Relaxed structures: monolayer InSe on Ta(100)

The learned potential PET-MAD placed the sheet on the contact. DFT then relaxed the sheet and the contact's outer planes.

The sheet on a slab of the contact (In24Se24Ta75), relaxed in r2SCAN+rVV10:
123
Lattice="0 13.8811 0 -12.0214 -6.9406 0 0 0 28.4633" pbc="T T F"
Ta -9.617 -4.627 7.041
Ta -7.213 -2.313 7.041
Ta -9.617 0 7.041
Ta -4.809 0 7.041
Ta 0 0 7.041
Ta -7.213 2.313 7.041
Ta -2.404 2.314 7.041
Ta -9.617 4.627 7.041
Ta -4.809 4.627 7.041
Ta 0 4.627 7.041
Ta -7.213 6.941 7.041
Ta -2.404 6.941 7.041
Ta -4.809 9.254 7.041
Ta 0 9.254 7.041
Ta -2.404 11.568 7.041
Ta -9.617 -2.313 8.434
Ta -4.809 -2.313 8.434
Ta -7.213 0 8.434
Ta -2.404 0 8.434
Ta -9.617 2.314 8.434
Ta -4.809 2.313 8.434
Ta 0 2.314 8.434
Ta -7.213 4.627 8.434
Ta -2.404 4.627 8.434
Ta -9.617 6.941 8.434
Ta -4.809 6.941 8.434
Ta 0 6.941 8.434
Ta -7.213 9.254 8.434
Ta -2.404 9.254 8.434
Ta 0 11.568 8.434
Ta -9.617 -4.627 10.087
Ta -7.213 -2.313 10.087
Ta -9.617 0 10.087
Ta -4.809 0 10.087
Ta 0 0 10.087
Ta -7.213 2.313 10.087
Ta -2.404 2.314 10.087
Ta -9.617 4.627 10.087
Ta -4.809 4.627 10.087
Ta 0 4.627 10.087
Ta -7.213 6.941 10.087
Ta -2.404 6.941 10.087
Ta -4.809 9.254 10.087
Ta 0 9.254 10.087
Ta -2.404 11.568 10.087
Ta -12.009 -4.613 11.704
Ta -9.6 -2.286 11.75
Ta -2.427 0.007 11.69
Ta -9.654 2.302 11.687
Ta -4.846 2.313 11.706
Ta -7.215 4.612 11.749
Ta -9.595 6.932 11.691
Ta -4.775 6.939 11.708
Ta -0.013 6.968 11.708
Ta -2.399 9.232 11.712
Ta -7.163 9.262 11.748
Ta -4.829 -2.345 11.753
Ta -7.252 -0.035 11.761
Ta -2.388 4.624 11.783
Ta -0.003 11.577 11.789
Ta -11.957 -2.171 13.241
Ta -7.362 2.275 13.219
Ta -9.599 4.531 13.209
Ta -7.09 6.895 13.23
Ta -4.731 9.215 13.217
Ta -0.036 9.281 13.225
Ta -2.438 11.496 13.166
Ta -9.449 -4.562 13.304
Ta -4.966 -0.089 13.323
Ta -9.719 0.035 13.256
Ta -4.827 4.717 13.3
Ta -2.38 6.913 13.255
Ta -2.462 2.372 13.441
Ta -11.99 6.939 13.431
Ta -7.248 -2.357 13.476
Se -11.939 -4.47 14.425
Se -2.488 -0.11 14.387
Se -4.967 2.343 14.508
Se -9.483 6.851 14.46
Se -6.019 5.774 15.521
Se -8.472 -3.616 15.558
Se -10.453 -0.816 15.615
Se -6.054 -1.023 15.658
Se -8.376 2.53 15.706
Se -2.011 5.983 15.684
Se -4.189 9.389 15.793
Se -0.321 9.861 15.793
In -2.337 2.684 16.576
In -0.336 13.623 16.683
In -8.228 0.027 16.864
In -6.305 -3.422 17.037
In -6.255 3.537 17.016
In -4.139 6.971 16.968
In -0.244 7.49 17.021
In -10.262 4.223 17.115
In -2.384 11.145 17.209
In -3.473 -0.009 17.298
In -11.384 -4.419 17.391
In -9.464 7.086 17.371
In -2.307 3.307 19.421
In -8.24 -0.074 19.701
In -0.309 13.682 19.713
In -10.259 -3.584 19.79
In -10.353 3.345 19.801
In -4.217 6.889 19.766
In -0.249 6.992 19.773
In -6.3 -3.554 19.867
In -6.185 3.335 19.868
In -8.238 6.824 19.876
In -2.18 10.303 19.899
In -4.247 -0.216 19.988
Se -2.21 5.618 20.83
Se -10.266 -1.199 20.925
Se -0.366 2.202 20.928
Se -8.256 2.207 20.998
Se -6.174 5.687 21.044
Se -8.268 -4.707 21.142
Se -6.383 -1.26 21.138
Se -4.188 2.234 21.064
Se -10.282 5.673 21.114
Se -4.285 9.153 21.075
Se -0.232 9.138 21.268
Se -2.202 12.578 21.279

The sheet on a slab of the contact (In24Se24Ta90), relaxed in r2SCAN+rVV10:
138
Lattice="0 13.8811 0 -12.0214 -6.9406 0 0 0 29.997" pbc="T T F"
Ta -9.617 -2.313 7.041
Ta -4.809 -2.313 7.041
Ta -7.213 0 7.041
Ta -2.404 0 7.041
Ta -9.617 2.314 7.041
Ta -4.809 2.313 7.041
Ta 0 2.314 7.041
Ta -7.213 4.627 7.041
Ta -2.404 4.627 7.041
Ta -9.617 6.941 7.041
Ta -4.809 6.941 7.041
Ta 0 6.941 7.041
Ta -7.213 9.254 7.041
Ta -2.404 9.254 7.041
Ta 0 11.568 7.041
Ta -9.617 -4.627 8.45
Ta -7.213 -2.313 8.45
Ta -9.617 0 8.45
Ta -4.809 0 8.45
Ta 0 0 8.45
Ta -7.213 2.313 8.45
Ta -2.404 2.314 8.45
Ta -9.617 4.627 8.45
Ta -4.809 4.627 8.45
Ta 0 4.627 8.45
Ta -7.213 6.941 8.45
Ta -2.404 6.941 8.45
Ta -4.809 9.254 8.45
Ta 0 9.254 8.45
Ta -2.404 11.568 8.45
Ta -9.617 -2.313 10.068
Ta -4.809 -2.313 10.068
Ta -7.213 0 10.068
Ta -2.404 0 10.068
Ta -9.617 2.314 10.068
Ta -4.809 2.313 10.068
Ta 0 2.314 10.068
Ta -7.213 4.627 10.068
Ta -2.404 4.627 10.068
Ta -9.617 6.941 10.068
Ta -4.809 6.941 10.068
Ta 0 6.941 10.068
Ta -7.213 9.254 10.068
Ta -2.404 9.254 10.068
Ta 0 11.568 10.068
Ta -9.617 -4.627 11.763
Ta -7.213 -2.313 11.763
Ta -9.617 0 11.763
Ta -4.809 0 11.763
Ta 0 0 11.763
Ta -7.213 2.313 11.763
Ta -2.404 2.314 11.763
Ta -9.617 4.627 11.763
Ta -4.809 4.627 11.763
Ta 0 4.627 11.763
Ta -7.213 6.941 11.763
Ta -2.404 6.941 11.763
Ta -4.809 9.254 11.763
Ta 0 9.254 11.763
Ta -2.404 11.568 11.763
Ta -12.008 -4.609 13.316
Ta -2.426 0.008 13.321
Ta -9.655 2.296 13.326
Ta -4.837 2.321 13.336
Ta -9.589 6.925 13.325
Ta -4.772 6.948 13.342
Ta -0.01 6.976 13.344
Ta -9.596 -2.286 13.38
Ta -4.83 -2.336 13.387
Ta -7.244 -0.037 13.385
Ta -7.21 4.618 13.375
Ta -2.393 4.635 13.401
Ta -2.398 9.239 13.351
Ta -7.167 9.266 13.372
Ta -0.003 11.575 13.412
Ta -2.423 11.502 14.832
Ta -9.451 -4.58 14.929
Ta -11.98 -2.161 14.876
Ta -9.697 0.026 14.882
Ta -7.334 2.292 14.855
Ta -9.603 4.502 14.885
Ta -4.815 4.719 14.934
Ta -7.087 6.906 14.878
Ta -2.376 6.922 14.88
Ta -4.752 9.242 14.851
Ta -0.035 9.3 14.877
Ta -4.939 -0.056 14.962
Ta -11.976 6.948 15.046
Ta -7.239 -2.35 15.081
Ta -2.463 2.378 15.059
Se -11.931 -4.476 16.024
Se -2.468 -0.101 16.056
Se -9.465 6.828 16.11
Se -4.973 2.354 16.173
Se -5.961 5.831 17.145
Se -6.133 -0.994 17.215
Se -8.499 -3.717 17.252
Se -10.42 -0.775 17.262
Se -8.394 2.709 17.286
Se -1.968 6.119 17.337
Se -4.171 9.515 17.413
Se -0.268 9.986 17.416
In -2.305 2.994 18.158
In -0.091 -0.025 18.323
In -8.214 0.2 18.447
In -6.213 3.581 18.614
In -4.115 7.092 18.589
In -6.284 -3.296 18.671
In -0.17 7.625 18.651
In -10.245 4.552 18.75
In -2.35 11.229 18.825
In -11.416 -3.898 18.982
In -2.969 0.19 19.04
In -9.319 7.732 18.976
In -2.276 3.492 21.044
In -8.189 0.112 21.29
In -10.122 -3.457 21.423
In -0.241 -0.067 21.351
In -10.259 3.512 21.399
In -4.153 7.047 21.389
In -0.16 7.143 21.41
In -6.232 -3.416 21.501
In -6.131 3.471 21.466
In -8.18 7.025 21.468
In -2.109 10.434 21.537
In -4.105 -0.003 21.596
Se -10.171 -1.051 22.549
Se -0.294 2.369 22.487
Se -2.139 5.794 22.463
Se -8.19 2.359 22.635
Se -6.133 5.84 22.615
Se -6.273 -1.066 22.66
Se -4.128 2.421 22.714
Se -10.18 5.849 22.721
Se -4.223 9.298 22.717
Se -8.171 -4.548 22.838
Se -2.128 -1.177 22.931
Se -0.134 9.3 22.888
